Relaxed surfaces of CsSe6Sc4 (Pmm2)

Miller indices refer to the conventional cell with roughly a = 3.9 Å, b = 12.1 Å, c = 6.6 Å. A slab's termination, or an adsorbate's site, needn't be the most stable one. Unless it was free, the lattice is the bulk crystal's, which may come from another functional.

A (010) slab with Cs beyond the crystal's formula (Cs2Sc4Se6), relaxed in r2SCAN:
12
Lattice="3.914 0 0 0 6.6891 0 0 0 28.2598" pbc="T T F"
Cs 0 6.631 8.482
Se 0 2.249 10.984
Se 1.957 5.556 11.018
Sc 1.957 1.143 12.416
Sc 0 4.45 12.454
Se 0 0.018 14.13
Se 1.957 3.354 14.13
Sc 1.957 1.143 15.843
Sc 0 4.45 15.806
Se 1.957 5.556 17.242
Se 0 2.249 17.275
Cs 0 6.631 19.778
